Relaxed structures: Y2Fe17N3

One point defect at a time was put into Y2Fe17N3: Fe vacancy (site 2 of 4); Fe vacancy (site 3 of 4). The perfect cell has 44 atoms. Its lattice was held, and the atoms relaxed.

Y2Fe17N3 (R-3m), spin-polarized, relaxed in r2SCAN:
{"group": "R-3m", "cell": {"a": 8.686, "c": 12.596}, "sites": [["Fe", "6c", 0, 0, 0.0958], ["Fe", "9d", 0, 0.5, 0.5], ["Fe", "18f", 0, 0.2829, 0], ["Fe", "18h", 0.0084, 0.5042, 0.8467], ["N", "9e", 0, 0.5, 0], ["Y", "6c", 0, 0, 0.3408]]}

Y2Fe17N3 (R-3m), spin-polarized, relaxed in PBEsol:
{"group": "R-3m", "cell": {"a": 8.473, "c": 12.321}, "sites": [["Fe", "6c", 0, 0, 0.095], ["Fe", "9d", 0, 0.5, 0.5], ["Fe", "18f", 0, 0.2823, 0], ["Fe", "18h", 0.0089, 0.5044, 0.8472], ["N", "9e", 0, 0.5, 0], ["Y", "6c", 0, 0, 0.343]]}

A neutral Fe vacancy (site 2 of 4) in Y2Fe17N3 (R-3m), 44-atom cell, spin-polarized, relaxed in r2SCAN:
{"group": "C2/m", "cell": {"a": 15.045, "b": 8.686, "c": 9.781, "beta": 120.85}, "sites": [["Fe", "2d", 0, 0.5, 0.5], ["Fe", "4e", 0.25, 0.25, 0], ["Fe", "4f", 0.25, 0.25, 0.5], ["Fe", "4i", 0.1754, 0.5, 0.0194], ["Fe", "4i", 0.1795, 0, 0.5192], ["Fe", "4i", 0.1994, 0.5, 0.6058], ["Fe", "4i", 0.2056, 0, 0.108], ["Fe", "8j", 0.0782, 0.2553, 0.4785], ["Fe", "8j", 0.081, 0.2311, 0.9823], ["Fe", "8j", 0.1076, 0.3563, 0.7506], ["Fe", "8j", 0.1088, 0.1366, 0.247], ["Fe", "8j", 0.2491, 0.2824, 0.2505], ["N", "4i", 0.247, 0.5, 0.2501], ["N", "8j", 0.0009, 0.2402, 0.7525], ["Y", "4i", 0.0762, 0.5, 0.2356], ["Y", "4i", 0.0827, 0, 0.7345]]}

A neutral Fe vacancy (site 2 of 4) in Y2Fe17N3 (R-3m), 44-atom cell, spin-polarized, relaxed in PBEsol:
{"group": "C2/m", "cell": {"a": 14.676, "b": 8.473, "c": 9.56, "beta": 120.78}, "sites": [["Fe", "2d", 0, 0.5, 0.5], ["Fe", "4e", 0.25, 0.25, 0], ["Fe", "4f", 0.25, 0.25, 0.5], ["Fe", "4i", 0.1782, 0.5, 0.0209], ["Fe", "4i", 0.179, 0, 0.5197], ["Fe", "4i", 0.2006, 0.5, 0.6058], ["Fe", "4i", 0.2029, 0, 0.107], ["Fe", "8j", 0.0777, 0.2555, 0.4769], ["Fe", "8j", 0.0794, 0.2328, 0.9819], ["Fe", "8j", 0.1073, 0.3568, 0.7504], ["Fe", "8j", 0.1085, 0.1378, 0.2458], ["Fe", "8j", 0.2497, 0.2817, 0.2506], ["N", "4i", 0.2481, 0.5, 0.2499], ["N", "8j", 0.0008, 0.2422, 0.7544], ["Y", "4i", 0.0765, 0.5, 0.2323], ["Y", "4i", 0.0801, 0, 0.7333]]}

A neutral Fe vacancy (site 3 of 4) in Y2Fe17N3 (R-3m), 44-atom cell, spin-polarized, relaxed in r2SCAN:
43
Lattice="-8.6863 0 0 4.3432 7.5226 0 0 -5.0151 -8.3976" pbc="T T T"
Fe -1.237 -2.901 -8.395
Fe 1.214 -2.89 -8.371
N 2.163 -1.243 -8.368
Y -0.01 0.002 -8.307
Fe -4.353 2.537 -7.189
Fe -2.24 -1.244 -6.526
Fe 0.02 2.606 -6.458
Fe -6.473 -1.267 -6.442
Fe -2.182 -3.665 -6.262
Fe -4.353 0.027 -6.304
Fe -2.175 3.762 -6.282
Fe -0.004 -2.535 -6.085
Fe -2.216 1.277 -6.134
Fe 2.24 1.346 -6.11
Fe -4.388 -2.481 -5.404
Fe -3.087 -0.488 -4.251
Y 0.038 -0.023 -4.296
N -8.665 -2.508 -4.199
Fe -6.793 -2.508 -4.199
Fe -5.56 -0.342 -4.197
N -2.153 1.179 -4.212
N 2.19 1.328 -4.185
Fe -1.217 2.85 -4.201
Y -4.305 2.53 -4.102
Fe 1.256 2.995 -4.147
Fe -0.044 4.988 -2.993
Fe -6.559 1.231 -2.264
Fe -2.103 1.161 -2.288
Fe -4.347 5.043 -2.312
Fe -6.518 -1.255 -2.116
Fe -0.009 2.48 -2.093
Fe 2.161 6.173 -2.135
Fe -2.129 3.774 -1.955
Fe -4.323 -0.098 -1.939
Fe 2.103 3.751 -1.872
Fe -0.009 -0.029 -1.208
Y -4.353 2.506 -0.09
Fe -6.231 0 0
N -4.345 0 0
Fe -2.456 0 0
N -2.181 3.751 -0.03
Fe -3.129 5.397 -0.027
Fe 3.106 5.408 -0.003

A neutral Fe vacancy (site 3 of 4) in Y2Fe17N3 (R-3m), 44-atom cell, spin-polarized, relaxed in PBEsol:
43
Lattice="-8.473 0 0 4.2365 7.3378 0 0 -4.8919 -8.2137" pbc="T T T"
Fe -1.194 -2.826 -8.204
Fe 1.193 -2.82 -8.204
Y -0.001 0.001 -8.095
Fe -4.244 2.465 -7.031
Fe -6.295 -1.245 -6.328
Fe -2.183 -1.238 -6.345
Fe 0.009 2.526 -6.33
Fe -6.357 -3.665 -6.16
Fe -4.248 0.016 -6.168
Fe -2.103 -3.609 -6.089
Fe -2.172 1.254 -5.988
Fe 2.173 1.293 -5.979
Fe -0.014 -2.492 -5.93
Fe -4.216 -2.438 -5.282
Y -0.002 -0.032 -4.231
N -8.447 -2.446 -4.107
Fe -6.614 -2.446 -4.107
Fe -5.44 -0.359 -4.105
Fe -3.04 -0.44 -4.129
N -2.133 1.192 -4.114
N 2.103 1.254 -4.1
Fe -1.203 2.805 -4.109
Fe 1.196 2.886 -4.085
Y -4.238 2.478 -3.983
Fe 0.021 4.884 -2.932
Fe -4.251 4.938 -2.284
Fe -6.409 1.192 -2.226
Fe -2.063 1.153 -2.235
Fe -2.12 6.111 -2.054
Fe 2.133 6.055 -2.125
Fe -0.011 2.43 -2.045
Fe -4.227 -0.08 -1.884
Fe -2.059 3.691 -1.886
Fe 2.054 3.684 -1.869
Fe -0.008 -0.019 -1.182
Y -4.237 2.445 -0.118
Fe -6.082 0 0
N -4.232 0 0
Fe -2.385 0 0
N -2.125 3.661 0
N 2.111 3.677 0
Fe -3.043 5.266 -0.01
Fe 3.042 5.272 -0.009
